Relaxed point defects in Y3ScO6 (Ia-3)

Each is one defect in a periodic cell, named by the atoms that it adds and removes. Nearby atoms may have rearranged, and its site needn't be the most stable one. Unless it was free, the lattice is the bulk crystal's, which may come from another functional.

Pt in place of one Sc atom (O96PtSc15Y48, atomic moments summing to 0.9 μB), relaxed in r2SCAN:
160
Lattice="-10.4212 -10.4212 0 -10.4212 0 -10.4212 0 -10.4212 -10.4212" pbc="T T T"
O -11.814 -11.683 -19.901
O -14.664 -14.205 -19.517
O -16.965 -16.602 -19.432
Y -13.391 -15.622 -18.24
Y -12.666 -10.376 -18.221
Y -15.629 -13.019 -17.872
Y -10.424 -7.801 -17.847
O -16.957 -14.67 -17.058
O -9.087 -9.462 -17.051
O -16.592 -19.425 -16.97
O -14.665 -17.045 -16.97
O -11.384 -11.825 -16.981
O -14.298 -11.375 -17.049
O -19.415 -16.954 -16.584
O -14.21 -14.294 -16.599
O -11.827 -9.088 -16.543
Y -13.026 -17.87 -15.637
Sc -15.627 -15.63 -15.638
Y -18.234 -13.4 -15.643
Y -13.018 -12.653 -15.64
Sc -10.417 -10.418 -15.628
Y -7.811 -8.184 -15.632
O -14.207 -19.514 -14.666
O -17.041 -16.963 -14.674
O -11.836 -14.303 -14.673
O -9.001 -11.755 -14.663
O -14.219 -9.088 -14.669
O -11.379 -17.062 -14.299
O -16.588 -14.214 -14.307
O -14.659 -11.837 -14.305
O -9.452 -8.999 -14.298
O -11.385 -6.625 -14.291
O -14.296 -16.594 -14.221
O -19.508 -14.681 -14.231
O -9.09 -14.677 -14.212
O -11.746 -11.388 -14.216
O -6.539 -9.46 -14.218
Y -15.628 -18.238 -13.398
Y -10.419 -13.03 -13.393
Y -17.863 -15.627 -13.034
Y -12.653 -15.637 -13.03
Y -13.385 -10.418 -13.03
Y -8.186 -10.42 -13.024
Y -2.975 -10.436 -13.017
Y -12.662 -5.208 -13.023
Y -15.612 -13.029 -12.669
Y -5.22 -13.028 -12.652
Y -10.418 -7.808 -12.656
Y -10.429 -18.254 -12.645
O -19.695 -12.02 -11.873
O -11.742 -19.914 -11.77
O -9.089 -16.635 -11.84
O -14.29 -14.676 -11.839
O -11.372 -14.228 -11.752
O -9.465 -11.836 -11.752
O -16.915 -11.373 -11.84
O -6.553 -11.389 -11.838
O -11.747 -9.452 -11.84
O -14.657 -9.002 -11.751
O -4.253 -9.013 -11.761
O -6.174 -6.631 -11.755
O -9.087 -6.156 -11.837
O -11.392 -3.787 -11.757
O -11.848 -16.974 -11.391
O -17.024 -14.31 -11.392
O -6.632 -14.308 -11.38
O -14.195 -11.755 -11.386
O -3.802 -11.754 -11.381
O -9.005 -9.084 -11.382
O -11.833 -6.532 -11.376
Y -7.818 -17.89 -10.408
Sc -10.425 -15.647 -10.417
Y -13.02 -13.404 -10.423
Y -18.195 -12.68 -10.438
Y -7.824 -12.663 -10.422
Sc -15.617 -10.422 -10.424
Sc -10.421 -10.421 -10.421
Sc -5.225 -10.421 -10.418
Pt 0 -10.42 -10.42
Y -13.018 -8.18 -10.42
Y -2.646 -8.163 -10.403
Y -7.821 -7.438 -10.419
Sc -10.417 -5.195 -10.425
Sc -5.21 -5.211 -10.421
Y -13.024 -2.953 -10.433
O -9.009 -14.31 -9.466
O -11.837 -11.758 -9.46
O -17.039 -9.089 -9.462
O -6.647 -9.087 -9.456
O -14.21 -6.535 -9.462
O -8.993 -3.869 -9.45
O -3.818 -6.533 -9.449
O -9.45 -17.055 -9.085
O -14.668 -14.212 -9.087
O -16.588 -11.83 -9.08
O -6.185 -11.841 -9.091
O -11.377 -9.006 -9.09
O -9.47 -6.615 -9.09
O -9.1 -0.929 -9.072
O -11.754 -14.686 -9.005
O -9.095 -11.39 -9.002
O -14.289 -9.453 -9.004
O -3.927 -9.469 -9.002
O -1.146 -8.823 -8.969
O -6.552 -6.166 -9.003
O -11.753 -4.208 -9.002
Y -10.424 -13.035 -8.187
Y -15.623 -7.814 -8.189
Y -5.231 -7.813 -8.173
Y -10.413 -2.588 -8.197
Y -8.179 -15.635 -7.819
Y -17.867 -10.406 -7.825
Y -12.656 -10.422 -7.819
Y -7.457 -10.424 -7.813
Y -8.19 -5.207 -7.812
Y -2.979 -5.214 -7.808
Y -10.423 -7.812 -7.449
Y -5.213 -2.604 -7.444
O -9.456 -14.217 -6.552
O -14.303 -11.382 -6.624
O -9.096 -9.454 -6.626
O -11.752 -6.166 -6.63
O -1.334 -6.162 -6.611
O -6.546 -4.248 -6.622
O -11.389 -11.843 -6.544
O -6.182 -9.005 -6.537
O -4.253 -6.628 -6.535
O -9.462 -3.78 -6.543
O -6.623 -11.754 -6.173
O -11.841 -9.088 -6.18
O -9.006 -6.539 -6.169
O -3.801 -3.88 -6.168
O -6.635 -1.329 -6.177
Y -13.031 -12.658 -5.211
Sc -10.425 -10.424 -5.214
Sc -5.21 -10.421 -5.21
Y -7.824 -8.189 -5.203
Y -2.607 -7.442 -5.198
Sc -10.421 -5.21 -5.211
Sc -5.216 -5.213 -5.205
Sc 0 -5.21 -5.211
Y -7.816 -2.973 -5.204
Sc -5.21 0 -5.21
O -9.015 -11.754 -4.299
O -1.427 -3.888 -4.258
O -6.632 -6.548 -4.243
O -9.457 -9.017 -3.861
O -6.176 -3.797 -3.872
O -4.25 -1.418 -3.872
O -11.755 -11.381 -3.791
O -6.543 -9.466 -3.793
O -3.885 -6.172 -3.784
Y -10.418 -13.042 -2.995
Y -5.212 -7.823 -2.97
Y -8.175 -10.466 -2.622
Y -7.451 -5.22 -2.602
O -3.877 -4.24 -1.411
O -6.179 -6.637 -1.326
O -9.027 -9.159 -0.942
Sc -5.21 -5.211 0
